Relaxed structures: P63/mmc Ti(0001) on P-4m2 CdZnTe2(001) [zincblende (100)]

15 cells of Ti(0001) on 6 of CdZnTe2(001), with [11-20] along [010]; the film is strained by +4.8% and +0.8% in the plane and −2.2% along its normal. The learned potential PET-MAD placed the film on the substrate, for up to three pairs of terminations. DFT then relaxed up to 6 Å on each side of the interface, with the rest of the substrate held and the rest of the film rigid, and the same atoms of each slab alone.

The interface (Cd24Te48Ti75Zn24), relaxed in r2SCAN+rVV10:
171
Lattice="0 8.861 0 -13.2915 -4.4305 0 0 0 48" pbc="T T F"
Zn -11.074 -2.209 7.036
Te -6.636 -0.224 7.037
Te -11.069 0.238 7.041
Te -2.208 0.238 7.041
Zn -6.643 2.222 7.036
Te -11.067 4.206 7.037
Te -2.206 4.206 7.037
Te -6.639 4.668 7.041
Zn -2.213 6.652 7.036
Cd -13.283 -0.002 8.822
Cd -8.851 -0.004 8.819
Cd -4.422 -0.002 8.822
Cd -13.281 4.427 8.819
Cd -8.853 4.429 8.822
Cd -4.42 4.427 8.819
Te -13.283 -2.218 10.563
Te -8.868 -2.216 10.564
Te -8.853 2.212 10.563
Te -4.438 2.214 10.564
Te -4.422 6.643 10.563
Te -0.007 6.645 10.564
Zn -11.076 -2.215 12.013
Zn -6.646 -2.215 12.013
Zn -11.076 2.215 12.013
Zn -6.646 2.215 12.013
Zn -2.215 2.215 12.013
Zn -2.215 6.646 12.013
Te -11.076 0 13.476
Te -6.646 0 13.476
Te -2.215 0 13.476
Te -11.076 4.431 13.476
Te -6.646 4.431 13.476
Te -2.215 4.431 13.476
Cd -8.861 0 15.204
Cd -4.431 0 15.204
Cd 0 0 15.204
Cd -8.861 4.431 15.204
Cd -4.431 4.431 15.204
Cd 0 4.431 15.204
Te -8.861 -2.215 16.931
Te -8.861 2.215 16.931
Te -4.431 2.215 16.931
Te 0 2.215 16.931
Te -4.431 6.646 16.931
Te 0 6.646 16.931
Zn -11.076 -2.215 18.394
Zn -6.646 -2.215 18.394
Zn -11.076 2.215 18.394
Zn -6.646 2.215 18.394
Zn -2.215 2.215 18.394
Zn -2.215 6.646 18.394
Te -11.076 0 19.857
Te -6.646 0 19.857
Te -2.215 0 19.857
Te -11.076 4.431 19.857
Te -6.646 4.431 19.857
Te -2.215 4.431 19.857
Cd -8.861 0 21.584
Cd -4.431 0 21.584
Cd 0 0 21.584
Cd -8.861 4.431 21.584
Cd -4.431 4.431 21.584
Cd 0 4.431 21.584
Te -8.861 -2.215 23.312
Te -8.861 2.215 23.312
Te -4.431 2.215 23.312
Te 0 2.215 23.312
Te -4.431 6.646 23.312
Te 0 6.646 23.312
Zn -11.076 -2.215 24.775
Zn -6.646 -2.215 24.775
Zn -11.076 2.215 24.775
Zn -6.646 2.215 24.775
Zn -2.215 2.215 24.775
Zn -2.215 6.646 24.775
Te -6.681 -0.035 26.245
Te -2.133 0.014 26.225
Te -6.608 4.425 26.214
Te -2.277 4.415 26.24
Te -10.981 0.006 26.316
Te -11.357 4.474 26.258
Cd -8.985 4.134 27.68
Cd -4.388 -0.574 27.781
Cd -0.025 4.485 27.882
Cd -4.481 5.297 27.933
Cd -8.829 -0.561 28.114
Cd -0.266 0.241 28.482
Te -12.163 -1.772 29.87
Zn -2.606 0.455 29.944
Te -11.827 2.603 29.932
Te -4.148 2.8 29.878
Te -7.549 1.146 30.015
Te -1.685 5.821 30.041
Te -7.29 6.122 29.989
Zn -4.394 6.989 30.007
Zn -9.113 3.457 30.116
Ti -0.289 0.575 31.724
Ti -5.464 0.476 31.861
Ti -10.989 0.58 31.917
Ti -5.857 3.568 31.919
Ti -0.536 3.611 31.927
Ti -8.288 -0.884 31.966
Ti -3.295 4.849 31.966
Ti -2.864 7.784 32.07
Ti -10.873 -2.316 32.205
Ti -2.939 1.92 32.216
Ti -10.804 3.573 32.228
Ti -8.406 4.978 32.226
Ti -0.177 6.409 32.237
Ti -5.634 6.475 32.27
Ti -8.383 2.153 32.394
Ti -12.001 -3.86 34.213
Ti -12.053 -0.761 34.172
Ti -6.67 -0.82 34.24
Ti -9.36 0.449 34.245
Ti -6.406 1.963 34.219
Ti -1.146 2.015 34.217
Ti -4.024 3.511 34.222
Ti -1.418 4.931 34.22
Ti -1.209 8.073 34.215
Ti -9.153 -2.325 34.307
Ti -3.987 0.391 34.254
Ti -11.738 2.019 34.318
Ti -6.573 4.865 34.289
Ti -3.823 6.439 34.325
Ti -9.243 3.617 34.458
Ti -10.944 -2.393 36.526
Ti -8.286 -0.916 36.526
Ti -2.969 -0.916 36.526
Ti -10.944 0.56 36.526
Ti -5.627 0.56 36.526
Ti -0.311 0.56 36.526
Ti -8.286 2.037 36.526
Ti -2.969 2.037 36.526
Ti -10.944 3.514 36.526
Ti -5.627 3.514 36.526
Ti -0.311 3.514 36.526
Ti -8.286 4.991 36.526
Ti -2.969 4.991 36.526
Ti -5.627 6.468 36.526
Ti -0.311 6.468 36.526
Ti -11.953 -3.87 38.837
Ti -9.295 -2.393 38.837
Ti -11.953 -0.917 38.837
Ti -6.637 -0.917 38.837
Ti -9.295 0.56 38.837
Ti -3.978 0.56 38.837
Ti -11.953 2.037 38.837
Ti -6.637 2.037 38.837
Ti -1.32 2.037 38.837
Ti -9.295 3.514 38.837
Ti -3.978 3.514 38.837
Ti -6.637 4.991 38.837
Ti -1.32 4.991 38.837
Ti -3.978 6.468 38.837
Ti -1.32 7.944 38.837
Ti -11.005 -2.398 40.963
Ti -8.347 -0.922 40.963
Ti -3.03 -0.921 40.963
Ti -11.005 0.555 40.963
Ti -5.689 0.555 40.963
Ti -0.372 0.555 40.963
Ti -8.347 2.032 40.963
Ti -3.03 2.032 40.963
Ti -11.005 3.509 40.963
Ti -5.689 3.509 40.963
Ti -0.372 3.509 40.963
Ti -8.347 4.986 40.963
Ti -3.03 4.986 40.963
Ti -5.689 6.463 40.963
Ti -0.372 6.463 40.963

The strained slab of P63/mmc Ti(0001) alone (Ti75), relaxed in r2SCAN+rVV10:
75
Lattice="0 8.861 0 -13.2915 -4.4305 0 0 0 22.4" pbc="T T F"
Ti -10.937 -2.395 6.793
Ti -8.281 -0.919 6.788
Ti -2.963 -0.92 6.789
Ti -10.938 0.558 6.787
Ti -5.62 0.557 6.787
Ti -0.306 0.558 6.787
Ti -8.282 2.034 6.794
Ti -2.965 2.034 6.791
Ti -10.937 3.514 6.787
Ti -5.618 3.514 6.788
Ti -0.307 3.514 6.788
Ti -8.282 4.988 6.788
Ti -2.964 4.986 6.788
Ti -5.623 6.468 6.79
Ti -0.305 6.466 6.792
Ti -11.888 -3.874 8.899
Ti -9.224 -2.396 8.9
Ti -11.888 -0.916 8.899
Ti -6.571 -0.916 8.899
Ti -9.23 0.555 8.901
Ti -3.911 0.556 8.9
Ti -11.883 2.036 8.898
Ti -6.565 2.036 8.898
Ti -1.251 2.036 8.898
Ti -9.23 3.514 8.901
Ti -3.911 3.512 8.901
Ti -6.57 4.987 8.898
Ti -1.254 4.989 8.9
Ti -3.911 6.464 8.899
Ti -1.253 7.945 8.9
Ti -10.9 -2.395 11.2
Ti -8.242 -0.918 11.2
Ti -2.926 -0.918 11.2
Ti -10.9 0.558 11.2
Ti -5.584 0.558 11.2
Ti -0.267 0.558 11.2
Ti -8.242 2.035 11.2
Ti -2.926 2.035 11.2
Ti -10.9 3.512 11.2
Ti -5.584 3.512 11.2
Ti -0.267 3.512 11.2
Ti -8.242 4.989 11.2
Ti -2.926 4.989 11.2
Ti -5.584 6.466 11.2
Ti -0.267 6.466 11.2
Ti -11.91 -3.872 13.512
Ti -9.251 -2.396 13.512
Ti -11.91 -0.919 13.512
Ti -6.593 -0.919 13.512
Ti -9.251 0.558 13.512
Ti -3.935 0.558 13.512
Ti -11.91 2.035 13.512
Ti -6.593 2.035 13.512
Ti -1.276 2.035 13.512
Ti -9.251 3.512 13.512
Ti -3.935 3.512 13.512
Ti -6.593 4.989 13.512
Ti -1.276 4.989 13.512
Ti -3.935 6.466 13.512
Ti -1.276 7.942 13.512
Ti -10.962 -2.4 15.637
Ti -8.303 -0.924 15.637
Ti -2.987 -0.924 15.637
Ti -10.962 0.553 15.637
Ti -5.645 0.553 15.637
Ti -0.329 0.553 15.637
Ti -8.303 2.03 15.637
Ti -2.987 2.03 15.637
Ti -10.962 3.507 15.637
Ti -5.645 3.507 15.637
Ti -0.329 3.507 15.637
Ti -8.303 4.984 15.637
Ti -2.987 4.984 15.637
Ti -5.645 6.461 15.637
Ti -0.329 6.461 15.637
